Relaxed structures from a DFT study of an adatom of Hf on free-standing monolayer 2H-MoTe2

They can include metastable forms and reference structures, such as a clean host or a free molecule. Learned potentials proposed many of the starting structures, and made any amorphous part.

A slab (HfMo36Te72, charge -1, net moment 5 μB), relaxed in HSE06:
109
Lattice="21.0747 0 0 -10.5374 18.2512 0 0 0 20" pbc="T T F"
Te 3.539 2.029 7.346
Te 7.034 2.022 7.326
Te 10.534 2.021 7.326
Te 17.502 1.974 7.319
Te 5.278 5.083 7.345
Te 8.789 5.069 7.332
Te 12.301 5.066 7.331
Te 1.801 5.16 7.277
Te -3.504 8.091 7.333
Te 0.013 8.139 7.328
Te 3.524 8.15 7.339
Te 7.034 8.121 7.32
Te 10.546 8.113 7.328
Te 14.062 8.096 7.347
Te -5.269 11.146 7.328
Te -1.758 11.141 7.344
Te 1.753 11.171 7.317
Te 5.266 11.166 7.324
Te 8.781 11.156 7.326
Te 12.293 11.158 7.328
Te -7.029 14.2 7.331
Te -3.515 14.188 7.327
Te -0.008 14.193 7.325
Te 3.493 14.192 7.324
Te 7.004 14.183 7.327
Te -5.248 17.225 7.312
Te -1.755 17.231 7.33
Te 1.745 17.23 7.327
Te 8.71 17.208 7.304
Te 14.033 2.02 7.354
Te 15.82 5.044 7.359
Te 10.515 14.211 7.35
Te 5.241 17.216 7.36
Te -8.792 17.261 7.372
Te 0.033 2.052 7.495
Te -1.7 5.022 7.454
Mo 5.31 3.042 9.122
Mo 8.789 3.032 9.114
Mo 12.269 3.045 9.123
Mo 1.925 3.265 9.145
Mo 3.526 6.13 9.126
Mo 7.042 6.104 9.113
Mo 10.55 6.085 9.115
Mo 14.051 6.06 9.133
Mo 17.534 6.103 9.146
Mo 0.142 6.165 9.144
Mo -5.252 9.125 9.122
Mo -1.757 9.108 9.129
Mo 8.786 9.129 9.111
Mo 12.297 9.129 9.115
Mo 1.753 9.176 9.121
Mo 5.29 9.151 9.112
Mo -7.021 12.165 9.114
Mo -3.519 12.164 9.115
Mo 0.007 12.173 9.116
Mo 3.5 12.174 9.113
Mo 7.02 12.166 9.115
Mo 10.531 12.165 9.115
Mo -5.26 15.208 9.116
Mo -1.758 15.2 9.114
Mo 1.742 15.207 9.117
Mo 5.243 15.17 9.123
Mo 8.722 15.208 9.133
Mo 12.296 15.197 9.122
Mo 10.402 18.103 9.149
Mo -6.945 18.225 9.13
Mo -3.506 18.24 9.116
Mo 0.001 18.244 9.117
Mo 3.477 18.235 9.134
Mo 19.124 2.928 9.184
Mo 15.791 3.015 9.152
Mo 6.999 18.218 9.154
Te 0.096 2.018 10.787
Te 3.571 2.024 10.921
Te 7.042 2.021 10.907
Te 10.524 2.02 10.908
Te 13.996 2.016 10.916
Te -1.698 5.097 10.852
Te 5.292 5.086 10.894
Te 8.787 5.07 10.894
Te 12.285 5.068 10.915
Te 15.804 5.058 10.931
Te -3.515 8.123 10.93
Te 7.036 8.123 10.902
Te 10.542 8.115 10.898
Te 14.053 8.11 10.898
Te 0.025 8.168 10.935
Te 3.533 8.161 10.899
Te -5.271 11.155 10.905
Te -1.758 11.155 10.896
Te 1.756 11.179 10.915
Te 5.266 11.164 10.902
Te 8.781 11.152 10.9
Te 12.293 11.158 10.899
Te -7.023 14.193 10.902
Te -3.513 14.188 10.902
Te -0.011 14.193 10.905
Te 3.486 14.183 10.911
Te 6.997 14.167 10.919
Te 10.522 14.196 10.895
Te -8.769 17.232 10.895
Te -5.235 17.217 10.93
Te -1.755 17.228 10.901
Te 1.731 17.222 10.918
Te 5.218 17.186 10.912
Te 17.429 1.929 11.031
Te 1.827 5.175 11.007
Te 8.712 17.184 10.99
Hf -1.652 3.021 12.723

A slab (HfMo36Te72, charge -1, net moment 5 μB), relaxed in HSE06:
109
Lattice="21.0747 0 0 -10.5374 18.2512 0 0 0 20" pbc="T T F"
Te 3.57 1.989 7.282
Te 7.048 2.016 7.322
Te 10.535 2.022 7.327
Te 8.779 5.069 7.327
Te 12.29 5.073 7.343
Te 0.002 8.147 7.328
Te 3.506 8.107 7.335
Te 7.018 8.107 7.329
Te 10.531 8.116 7.331
Te 14.045 8.114 7.342
Te -5.264 11.158 7.328
Te -1.753 11.157 7.336
Te 1.759 11.16 7.328
Te 5.27 11.153 7.328
Te 8.782 11.163 7.33
Te 12.293 11.157 7.327
Te -7.002 14.18 7.322
Te -3.497 14.189 7.321
Te 0.005 14.193 7.326
Te 3.51 14.191 7.329
Te 7.026 14.204 7.333
Te -8.717 17.206 7.281
Te -1.743 17.227 7.322
Te 1.754 17.233 7.335
Te 5.239 17.22 7.329
Te 14.034 2.027 7.355
Te 17.509 2.016 7.374
Te 5.258 5.048 7.351
Te -1.771 5.121 7.379
Te 1.731 5.066 7.376
Te 15.794 5.077 7.36
Te -3.519 8.127 7.354
Te 10.55 14.218 7.353
Te -5.248 17.225 7.35
Te 8.772 17.264 7.378
Te -0.041 2.051 7.5
Mo 1.962 3.013 9.136
Mo 5.295 2.988 9.121
Mo 8.787 3.039 9.115
Mo 12.264 3.039 9.125
Mo 3.513 6.095 9.129
Mo 7.028 6.078 9.115
Mo 10.527 6.088 9.118
Mo 14.037 6.092 9.138
Mo -1.746 9.146 9.135
Mo 1.758 9.146 9.124
Mo 5.266 9.126 9.115
Mo 8.773 9.13 9.113
Mo 12.285 9.133 9.118
Mo -5.281 9.151 9.126
Mo -7.02 12.163 9.115
Mo -3.507 12.175 9.118
Mo 0.005 12.174 9.118
Mo 3.513 12.168 9.115
Mo 7.022 12.172 9.115
Mo 10.545 12.169 9.115
Mo -8.719 15.214 9.121
Mo -5.246 15.179 9.116
Mo -1.749 15.205 9.115
Mo 1.753 15.203 9.118
Mo 5.254 15.198 9.124
Mo 8.767 15.205 9.129
Mo -10.404 18.087 9.136
Mo -7.015 18.246 9.127
Mo -3.475 18.248 9.116
Mo -0.003 18.244 9.118
Mo 3.497 18.232 9.135
Mo 15.751 3.064 9.158
Mo 19.117 3.153 9.198
Mo 17.514 6.123 9.158
Mo -0.008 6.183 9.155
Mo 6.933 18.215 9.155
Te 0.02 2.015 10.781
Te 7.055 2.014 10.911
Te 10.522 2.019 10.91
Te 13.991 2.019 10.921
Te 5.272 5.049 10.891
Te 1.758 5.07 10.909
Te 8.776 5.069 10.903
Te 12.272 5.074 10.91
Te 15.775 5.088 10.943
Te 3.516 8.117 10.909
Te 7.021 8.109 10.899
Te 10.526 8.118 10.901
Te 14.035 8.129 10.911
Te -3.533 8.167 10.922
Te 0.017 8.184 10.946
Te -5.268 11.17 10.91
Te -1.753 11.174 10.911
Te 1.764 11.169 10.908
Te 5.271 11.152 10.9
Te 8.782 11.16 10.898
Te 12.292 11.159 10.904
Te -6.997 14.176 10.912
Te -3.496 14.192 10.911
Te 0.002 14.195 10.906
Te 3.503 14.182 10.907
Te 7.021 14.19 10.911
Te 10.556 14.205 10.89
Te -5.239 17.22 10.888
Te -1.745 17.225 10.91
Te 1.739 17.224 10.912
Te 5.214 17.188 10.945
Te 8.782 17.239 10.907
Te 3.596 1.984 10.975
Te 17.429 1.968 10.986
Te -1.771 5.216 10.983
Te -8.699 17.187 10.976
Hf -1.699 3.012 12.719

A slab (HfMo36Te72, charge -1, net moment 3 μB), relaxed in HSE06:
109
Lattice="21.0747 0 0 -10.5374 18.2512 0 0 0 20" pbc="T T F"
Te 3.513 2.011 7.332
Te 7.027 2.027 7.314
Te 10.532 2.027 7.315
Te 14.048 2.015 7.327
Te -1.76 5.128 7.272
Te 1.749 5.056 7.327
Te 5.26 5.056 7.34
Te 8.781 5.073 7.31
Te 12.299 5.069 7.313
Te 15.818 5.072 7.331
Te -3.514 8.126 7.311
Te 0.004 8.107 7.335
Te 3.512 8.109 7.312
Te 7.027 8.114 7.311
Te 10.537 8.118 7.314
Te 14.05 8.117 7.312
Te 1.753 11.149 7.309
Te 5.264 11.149 7.315
Te -5.257 11.153 7.312
Te -1.753 11.153 7.312
Te 8.786 11.178 7.335
Te 12.296 11.16 7.315
Te -7.008 14.186 7.345
Te -3.504 14.189 7.311
Te -0.006 14.186 7.314
Te 3.503 14.187 7.331
Te 7.012 14.204 7.322
Te 10.56 14.219 7.346
Te -8.71 17.205 7.285
Te -1.755 17.227 7.31
Te 1.735 17.228 7.314
Te 5.203 17.206 7.271
Te 17.565 2.024 7.363
Te -5.258 17.235 7.358
Te -0.027 1.971 7.477
Te 8.794 17.287 7.463
Mo 3.511 0.003 9.144
Mo 7.062 0.011 9.108
Mo 5.277 3.011 9.119
Mo 8.776 3.048 9.1
Mo 12.285 3.039 9.1
Mo 15.781 3.049 9.115
Mo 1.83 3.067 9.139
Mo -1.822 3.226 9.134
Mo -3.49 6.118 9.109
Mo -0.014 6.072 9.119
Mo 3.496 6.097 9.11
Mo 7.033 6.09 9.1
Mo 10.539 6.084 9.096
Mo 14.049 6.096 9.1
Mo -5.267 9.131 9.1
Mo -1.764 9.137 9.104
Mo 1.769 9.134 9.104
Mo 5.269 9.119 9.1
Mo 8.779 9.128 9.1
Mo 12.294 9.131 9.099
Mo 3.501 12.148 9.103
Mo 14.064 12.138 9.107
Mo -3.501 12.168 9.104
Mo 0.001 12.16 9.102
Mo 7 12.171 9.108
Mo 10.564 12.173 9.118
Mo 8.761 15.135 9.132
Mo -8.737 15.233 9.14
Mo -5.232 15.182 9.122
Mo -1.757 15.2 9.105
Mo 1.734 15.203 9.104
Mo 5.244 15.222 9.119
Mo -0.012 18.244 9.1
Mo 3.484 18.219 9.11
Mo 6.819 18.209 9.132
Mo -10.304 18.095 9.206
Te -0.031 2.061 10.824
Te 8.714 17.238 10.837
Te 3.536 2.029 10.941
Te 7.045 2.03 10.903
Te 10.533 2.028 10.883
Te 14.032 2.019 10.888
Te 17.539 2.038 10.896
Te 1.763 5.091 10.916
Te 5.271 5.07 10.878
Te 8.785 5.075 10.886
Te 12.295 5.071 10.882
Te 15.806 5.085 10.883
Te -3.519 8.135 10.896
Te 0.004 8.122 10.882
Te 3.516 8.118 10.895
Te 7.028 8.114 10.888
Te 10.537 8.113 10.881
Te 14.049 8.116 10.886
Te -5.253 11.144 10.894
Te 1.751 11.15 10.897
Te 5.259 11.142 10.892
Te 12.302 11.144 10.9
Te -1.751 11.154 10.893
Te 8.78 11.162 10.881
Te -6.985 14.15 10.899
Te -3.489 14.179 10.909
Te -0.006 14.184 10.892
Te 3.49 14.179 10.886
Te 6.992 14.175 10.916
Te 10.554 14.194 10.92
Te -5.214 17.232 10.888
Te -1.745 17.227 10.897
Te 1.726 17.228 10.895
Te -1.772 5.162 10.97
Te 5.17 17.2 10.97
Te -8.612 17.158 11.074
Hf 21.032 0.016 12.729

A slab (HfMo36Te72, charge -1, net moment 1 μB), relaxed in HSE06:
109
Lattice="21.0747 0 0 -10.5374 18.2512 0 0 0 20" pbc="T T F"
Te -1.762 5.115 7.236
Te 5.243 17.219 7.242
Te 3.507 2.007 7.278
Te 7.021 2.026 7.261
Te 10.533 2.026 7.26
Te 14.054 2.021 7.275
Te 17.557 2.034 7.286
Te 1.744 5.051 7.28
Te 5.254 5.052 7.287
Te 8.776 5.07 7.258
Te 12.295 5.07 7.256
Te 15.814 5.084 7.271
Te -3.512 8.132 7.256
Te 0.004 8.107 7.285
Te 3.511 8.108 7.264
Te 7.022 8.109 7.261
Te 10.533 8.113 7.259
Te 14.049 8.12 7.259
Te -5.259 11.16 7.258
Te -1.751 11.16 7.262
Te 1.76 11.153 7.26
Te 5.271 11.152 7.267
Te 8.786 11.164 7.282
Te 12.292 11.157 7.262
Te -7.02 14.191 7.293
Te -3.509 14.197 7.261
Te 0.002 14.192 7.264
Te 3.522 14.194 7.281
Te 7.04 14.206 7.287
Te 10.546 14.201 7.287
Te -8.744 17.208 7.265
Te -5.272 17.241 7.307
Te -1.753 17.23 7.257
Te 1.75 17.231 7.258
Te -0.033 1.963 7.426
Te 8.819 17.27 7.406
Mo 8.775 3.044 9.046
Mo 12.285 3.043 9.043
Mo 7.027 6.084 9.049
Mo 10.537 6.082 9.042
Mo 14.044 6.095 9.044
Mo -5.266 9.137 9.045
Mo 8.778 9.119 9.05
Mo 12.288 9.128 9.046
Mo -0.002 18.244 9.045
Mo 3.494 0.015 9.091
Mo 7.059 0.011 9.053
Mo 17.428 0.004 9.076
Mo 5.269 3.009 9.067
Mo 1.826 3.053 9.086
Mo 15.795 3.063 9.057
Mo 19.231 3.189 9.085
Mo -3.501 6.126 9.054
Mo -0.017 6.073 9.07
Mo 3.494 6.094 9.06
Mo -1.764 9.14 9.052
Mo 1.768 9.136 9.054
Mo 5.268 9.12 9.051
Mo 14.059 12.14 9.052
Mo -3.504 12.174 9.051
Mo 0.007 12.165 9.051
Mo 3.51 12.155 9.054
Mo 7.013 12.165 9.061
Mo 10.557 12.17 9.067
Mo -5.243 15.192 9.07
Mo -1.754 15.205 9.051
Mo 1.749 15.21 9.051
Mo 5.273 15.218 9.071
Mo 8.802 15.152 9.098
Mo 12.291 15.197 9.081
Mo 3.5 18.223 9.053
Mo -10.349 18.111 9.184
Te 7.04 2.028 10.849
Te 10.535 2.028 10.828
Te 14.04 2.026 10.826
Te -0.047 2.065 10.811
Te 5.265 5.064 10.829
Te 8.783 5.07 10.832
Te 12.293 5.07 10.829
Te 15.802 5.093 10.832
Te -3.52 8.14 10.843
Te 0.002 8.123 10.832
Te 3.514 8.116 10.845
Te 7.025 8.107 10.838
Te 10.537 8.107 10.831
Te 14.048 8.118 10.829
Te 5.264 11.143 10.843
Te 8.784 11.148 10.836
Te 12.302 11.14 10.847
Te -5.256 11.151 10.84
Te -1.751 11.16 10.84
Te 1.756 11.155 10.846
Te -7 14.155 10.841
Te 0.002 14.192 10.838
Te 3.506 14.188 10.837
Te -5.227 17.24 10.833
Te -1.742 17.232 10.841
Te 1.741 17.234 10.841
Te 3.525 2.025 10.903
Te 17.525 2.044 10.865
Te 1.758 5.083 10.863
Te -1.78 5.151 10.904
Te -3.493 14.188 10.854
Te 7.012 14.174 10.865
Te 10.554 14.175 10.894
Te 5.209 17.22 10.891
Te 8.725 17.225 10.867
Te -8.631 17.145 11.05
Hf 0.003 0.028 12.764

A slab (HfMo36Te72, charge -1, net moment 3 μB), relaxed in HSE06:
109
Lattice="21.0747 0 0 -10.5374 18.2512 0 0 0 20" pbc="T T F"
Te 7.025 2.026 7.316
Te 10.532 2.025 7.315
Te 14.037 2.022 7.341
Te 17.521 1.979 7.323
Te 15.826 5.045 7.342
Te 5.268 5.088 7.334
Te 8.785 5.07 7.322
Te 12.302 5.067 7.32
Te 1.795 5.157 7.264
Te -3.498 8.093 7.327
Te 7.031 8.121 7.311
Te 10.545 8.111 7.316
Te 14.065 8.096 7.336
Te 0.016 8.156 7.307
Te 3.52 8.153 7.327
Te -5.266 11.146 7.316
Te -1.757 11.149 7.333
Te 1.754 11.179 7.308
Te 5.265 11.166 7.312
Te 8.781 11.153 7.315
Te 12.295 11.154 7.319
Te -7.027 14.197 7.323
Te -3.515 14.191 7.318
Te -0.008 14.199 7.314
Te 3.492 14.195 7.312
Te 7.003 14.18 7.318
Te 10.516 14.203 7.337
Te -5.249 17.224 7.298
Te -1.758 17.237 7.322
Te 1.745 17.235 7.317
Te 5.241 17.217 7.344
Te 8.71 17.197 7.288
Te 3.518 2.033 7.353
Te -1.692 5.028 7.438
Te -8.793 17.249 7.362
Te 0.032 2.024 7.468
Mo 10.537 -0.001 9.106
Mo 8.784 3.034 9.103
Mo 12.271 3.045 9.111
Mo 15.792 3.022 9.138
Mo 5.301 3.05 9.111
Mo 1.876 3.271 9.133
Mo 3.514 6.137 9.117
Mo 7.036 6.104 9.103
Mo 10.548 6.085 9.104
Mo 14.057 6.059 9.12
Mo 17.539 6.097 9.134
Mo 0.137 6.195 9.131
Mo -5.25 9.127 9.111
Mo -1.748 9.118 9.119
Mo 8.786 9.126 9.101
Mo 12.297 9.125 9.104
Mo 1.756 9.182 9.11
Mo 5.286 9.153 9.103
Mo -7.018 12.161 9.104
Mo -3.519 12.167 9.106
Mo 0.006 12.182 9.106
Mo 3.503 12.178 9.103
Mo 7.018 12.161 9.104
Mo 10.53 12.16 9.105
Mo -5.259 15.212 9.107
Mo -1.758 15.205 9.104
Mo 1.742 15.211 9.106
Mo 5.242 15.175 9.111
Mo 8.726 15.201 9.121
Mo 12.293 15.187 9.113
Mo 10.398 18.093 9.139
Mo -6.947 18.21 9.121
Mo -3.513 18.244 9.107
Mo 3.481 18.238 9.121
Mo 7.005 18.204 9.139
Mo 19.168 2.936 9.174
Te 0.094 1.991 10.796
Te -1.687 5.101 10.846
Te 3.55 2.03 10.892
Te 7.034 2.026 10.896
Te 10.523 2.024 10.897
Te 14.002 2.019 10.903
Te 5.282 5.09 10.885
Te 8.784 5.071 10.883
Te 12.287 5.069 10.901
Te 15.808 5.06 10.922
Te -3.509 8.123 10.914
Te 7.033 8.123 10.892
Te 10.542 8.113 10.888
Te 14.056 8.108 10.886
Te 0.026 8.184 10.933
Te 3.53 8.165 10.891
Te 8.78 11.148 10.89
Te -5.269 11.154 10.897
Te -1.757 11.162 10.887
Te 1.757 11.186 10.904
Te 5.265 11.165 10.893
Te 12.295 11.154 10.888
Te -7.021 14.19 10.892
Te -3.512 14.191 10.893
Te -0.01 14.2 10.897
Te 3.487 14.187 10.9
Te 6.996 14.165 10.905
Te 10.522 14.188 10.887
Te -8.771 17.221 10.886
Te -5.235 17.217 10.926
Te -1.758 17.235 10.889
Te 1.732 17.227 10.905
Te 5.22 17.189 10.901
Te 17.453 1.938 10.988
Te 1.817 5.175 10.997
Te 8.709 17.171 10.983
Hf -1.679 3.016 12.736

A slab (HfMo36Te72, charge +1, net moment 3 μB), relaxed in r2SCAN+rVV10:
109
Lattice="21.2375 0 0 -10.6187 18.3922 0 0 0 20" pbc="T T F"
Te 0.002 2.033 7.343
Te 3.547 2.047 7.283
Te 7.08 2.048 7.269
Te 10.622 2.047 7.257
Te 14.163 2.047 7.271
Te 17.697 2.046 7.284
Te -1.775 5.101 7.282
Te 1.775 5.101 7.281
Te 5.313 5.107 7.269
Te 8.851 5.112 7.255
Te 12.388 5.111 7.255
Te 15.926 5.105 7.271
Te -3.543 8.171 7.26
Te -0.001 8.161 7.27
Te 3.542 8.173 7.26
Te 7.083 8.176 7.257
Te 10.619 8.176 7.254
Te 14.155 8.174 7.258
Te -5.312 11.239 7.26
Te -1.772 11.236 7.26
Te 1.771 11.237 7.258
Te 5.312 11.241 7.259
Te 8.853 11.244 7.27
Te 12.385 11.243 7.271
Te -7.085 14.306 7.282
Te -3.548 14.31 7.27
Te 0.001 14.306 7.259
Te 3.55 14.312 7.269
Te 7.091 14.308 7.283
Te 10.622 14.304 7.282
Te -8.854 17.377 7.343
Te -5.309 17.379 7.281
Te -1.766 17.373 7.259
Te 1.774 17.373 7.259
Te 5.317 17.379 7.283
Te 8.863 17.379 7.344
Mo 3.571 0.03 9.099
Mo 7.093 0.004 9.065
Mo 10.622 0.004 9.054
Mo 14.152 0.002 9.066
Mo 17.676 0.029 9.1
Mo 1.81 3.075 9.098
Mo 5.316 3.069 9.075
Mo 8.855 3.072 9.055
Mo 12.387 3.071 9.056
Mo 15.927 3.067 9.077
Mo 19.431 3.074 9.1
Mo 0 6.119 9.076
Mo 3.547 6.138 9.065
Mo 7.087 6.134 9.055
Mo 10.619 6.134 9.051
Mo 14.152 6.132 9.056
Mo 17.69 6.137 9.066
Mo -1.774 9.192 9.057
Mo 1.773 9.194 9.056
Mo 5.313 9.197 9.053
Mo 8.852 9.194 9.055
Mo 12.385 9.193 9.056
Mo 15.925 9.195 9.055
Mo -7.075 12.254 9.066
Mo -3.542 12.258 9.057
Mo 0 12.26 9.052
Mo 3.542 12.259 9.056
Mo 7.076 12.255 9.065
Mo 10.619 12.262 9.076
Mo -5.315 15.333 9.076
Mo -1.767 15.331 9.056
Mo 1.77 15.331 9.056
Mo 5.319 15.333 9.076
Mo 8.865 15.292 9.099
Mo 12.381 15.29 9.099
Mo 0.003 0 9.155
Te -1.768 11.239 10.85
Te 1.768 11.239 10.849
Te 0.001 14.303 10.85
Te 10.621 2.047 10.851
Te 14.143 2.049 10.86
Te 0.003 2.12 10.886
Te 3.575 2.064 10.903
Te 7.1 2.051 10.86
Te 17.668 2.063 10.906
Te -1.788 5.141 10.877
Te 1.789 5.141 10.877
Te 5.325 5.123 10.859
Te 8.855 5.114 10.851
Te 12.383 5.113 10.852
Te 15.914 5.121 10.861
Te -3.546 8.183 10.857
Te 0 8.18 10.855
Te 3.546 8.185 10.855
Te 7.082 8.176 10.85
Te 10.618 8.171 10.852
Te 14.154 8.174 10.851
Te -5.303 11.231 10.857
Te 5.303 11.233 10.855
Te 8.845 11.226 10.859
Te 12.392 11.225 10.86
Te -7.057 14.275 10.877
Te -3.531 14.301 10.855
Te 3.533 14.301 10.854
Te 7.063 14.275 10.876
Te 10.622 14.27 10.906
Te -8.778 17.335 10.885
Te 8.787 17.333 10.891
Te -5.267 17.372 10.876
Te -1.755 17.37 10.855
Te 1.761 17.369 10.856
Te 5.275 17.371 10.877
Hf 0.007 0.003 12.746

A slab (HfMo36Te72, charge +1, net moment 1 μB), relaxed in r2SCAN+rVV10:
109
Lattice="21.2375 0 0 -10.6187 18.3922 0 0 0 20" pbc="T T F"
Te 8.849 5.11 7.25
Te 12.387 5.109 7.247
Te 10.618 8.174 7.246
Te 14.156 8.173 7.247
Te 0.001 2.03 7.343
Te 3.542 2.045 7.287
Te 7.077 2.048 7.268
Te 10.619 2.046 7.253
Te 14.161 2.046 7.265
Te 17.694 2.043 7.278
Te -1.774 5.101 7.274
Te 1.776 5.098 7.28
Te 5.311 5.105 7.268
Te 15.927 5.105 7.262
Te -3.541 8.173 7.251
Te 0.002 8.161 7.265
Te 3.543 8.171 7.257
Te 7.081 8.174 7.252
Te -5.31 11.239 7.25
Te -1.77 11.239 7.253
Te 1.774 11.239 7.255
Te 5.313 11.241 7.256
Te 8.851 11.242 7.263
Te 12.385 11.242 7.261
Te -7.086 14.307 7.274
Te -3.548 14.313 7.266
Te 0.002 14.309 7.256
Te 3.552 14.312 7.268
Te 7.091 14.31 7.283
Te 10.617 14.302 7.276
Te -8.859 17.377 7.343
Te -5.313 17.382 7.28
Te -1.769 17.375 7.257
Te 1.773 17.374 7.258
Te 5.319 17.379 7.284
Te 8.865 17.38 7.342
Mo 12.386 3.072 9.05
Mo 10.619 6.132 9.043
Mo 14.152 6.132 9.046
Mo -1.773 9.194 9.049
Mo 8.852 9.192 9.048
Mo 12.386 9.191 9.046
Mo 15.926 9.195 9.045
Mo -3.542 12.258 9.049
Mo 0.001 12.262 9.048
Mo 3.569 0.026 9.103
Mo 7.09 0.004 9.064
Mo 10.621 0.004 9.052
Mo 14.151 0.004 9.064
Mo 17.679 0.029 9.099
Mo 1.806 3.076 9.102
Mo 5.314 3.068 9.076
Mo 8.854 3.071 9.052
Mo 15.925 3.067 9.07
Mo 19.425 3.076 9.091
Mo -3.546 6.139 9.057
Mo 0.001 6.118 9.071
Mo 3.546 6.137 9.064
Mo 7.086 6.132 9.051
Mo 1.774 9.194 9.052
Mo 5.313 9.195 9.05
Mo -7.074 12.253 9.057
Mo 3.543 12.26 9.054
Mo 7.078 12.253 9.062
Mo 10.618 12.258 9.068
Mo -5.317 15.335 9.071
Mo -1.768 15.332 9.053
Mo 1.771 15.331 9.055
Mo 5.318 15.332 9.076
Mo 8.866 15.296 9.098
Mo 12.378 15.284 9.09
Mo 0 -0.002 9.158
Te 10.621 2.049 10.847
Te 8.856 5.114 10.846
Te 12.384 5.115 10.844
Te -3.546 8.184 10.847
Te -0.001 8.181 10.849
Te 7.084 8.175 10.846
Te 10.62 8.17 10.843
Te 14.156 8.174 10.841
Te -5.303 11.229 10.847
Te -1.769 11.239 10.843
Te 1.768 11.24 10.846
Te 12.394 11.222 10.85
Te -3.532 14.3 10.849
Te 0 14.303 10.846
Te -0.006 2.123 10.884
Te 3.574 2.063 10.905
Te 7.1 2.051 10.859
Te 14.141 2.052 10.856
Te 17.664 2.066 10.901
Te -1.791 5.142 10.87
Te 1.787 5.144 10.877
Te 5.325 5.123 10.858
Te 15.914 5.123 10.851
Te 3.546 8.185 10.852
Te 5.305 11.231 10.852
Te 8.847 11.222 10.854
Te -7.059 14.271 10.87
Te 3.533 14.301 10.854
Te 7.064 14.275 10.873
Te 10.621 14.264 10.9
Te -8.782 17.326 10.883
Te 8.789 17.334 10.908
Te -5.267 17.369 10.877
Te -1.755 17.371 10.853
Te 1.761 17.371 10.853
Te 5.276 17.372 10.875
Hf 0.025 0.014 12.754

A slab (HfMo36Te72, charge +1, net moment 3 μB), relaxed in HSE06:
109
Lattice="21.0747 0 0 -10.5374 18.2512 0 0 0 20" pbc="T T F"
Te 10.539 8.11 7.25
Te 0.001 2.015 7.33
Te 3.518 2.031 7.273
Te 7.025 2.031 7.263
Te 10.539 2.03 7.253
Te 14.053 2.031 7.263
Te 17.559 2.031 7.272
Te -1.759 5.063 7.273
Te 1.762 5.063 7.274
Te 5.272 5.067 7.263
Te 8.784 5.071 7.25
Te 12.294 5.071 7.25
Te 15.806 5.067 7.263
Te -3.512 8.111 7.254
Te 0.002 8.102 7.265
Te 3.516 8.111 7.255
Te 7.028 8.111 7.253
Te 14.049 8.111 7.252
Te -5.269 11.153 7.254
Te -1.756 11.153 7.256
Te 1.759 11.153 7.256
Te 5.272 11.153 7.255
Te 8.786 11.153 7.264
Te 12.292 11.153 7.263
Te -7.032 14.195 7.274
Te -3.52 14.201 7.265
Te 0.002 14.197 7.256
Te 3.523 14.201 7.266
Te 7.035 14.196 7.274
Te 10.539 14.19 7.272
Te -8.791 17.244 7.33
Te -5.271 17.245 7.273
Te -1.754 17.239 7.255
Te 1.758 17.239 7.255
Te 5.274 17.245 7.274
Te 8.794 17.244 7.331
Mo 10.539 0.003 9.042
Mo 8.786 3.046 9.043
Mo 12.292 3.047 9.043
Mo 7.032 6.084 9.043
Mo 10.539 6.084 9.039
Mo 14.046 6.084 9.043
Mo -5.269 9.125 9.042
Mo -1.758 9.124 9.045
Mo 1.761 9.124 9.045
Mo 5.272 9.125 9.043
Mo 8.785 9.121 9.043
Mo 12.292 9.121 9.043
Mo -3.514 12.165 9.045
Mo 0.002 12.168 9.042
Mo 3.517 12.165 9.045
Mo -1.754 15.213 9.045
Mo 1.757 15.214 9.045
Mo 0.001 0 9.138
Mo 3.537 0.029 9.08
Mo 7.035 0.002 9.051
Mo 14.043 0.002 9.051
Mo 17.541 0.029 9.08
Mo 1.794 3.048 9.08
Mo 5.272 3.043 9.06
Mo 15.806 3.043 9.06
Mo 19.283 3.048 9.08
Mo -3.517 6.091 9.051
Mo 0.002 6.074 9.061
Mo 3.52 6.09 9.051
Mo -7.02 12.159 9.051
Mo 7.024 12.159 9.051
Mo 10.539 12.166 9.061
Mo -5.276 15.215 9.061
Mo 5.279 15.215 9.061
Mo 8.797 15.175 9.081
Mo 12.281 15.175 9.08
Te 7.042 2.033 10.838
Te 10.539 2.031 10.831
Te 14.035 2.033 10.838
Te 5.282 5.081 10.838
Te 8.787 5.073 10.831
Te 12.29 5.073 10.831
Te 15.795 5.082 10.838
Te -3.516 8.121 10.835
Te 0.001 8.118 10.835
Te 3.519 8.12 10.836
Te 7.029 8.111 10.831
Te 10.539 8.106 10.832
Te 14.049 8.11 10.83
Te -5.262 11.145 10.836
Te 5.265 11.145 10.836
Te 8.779 11.137 10.838
Te 12.299 11.137 10.838
Te -1.754 11.154 10.831
Te 1.757 11.154 10.831
Te -3.506 14.193 10.834
Te 0.002 14.195 10.831
Te 3.509 14.193 10.835
Te -1.745 17.238 10.836
Te 1.748 17.238 10.836
Te 3.544 2.045 10.878
Te 17.534 2.046 10.878
Te 0.001 2.102 10.861
Te -1.773 5.099 10.851
Te 1.775 5.099 10.852
Te -7.007 14.166 10.852
Te 7.011 14.166 10.852
Te 10.539 14.161 10.879
Te -8.716 17.201 10.861
Te -5.233 17.238 10.852
Te 5.236 17.239 10.852
Te 8.719 17.201 10.862
Hf 0.002 0.001 12.75
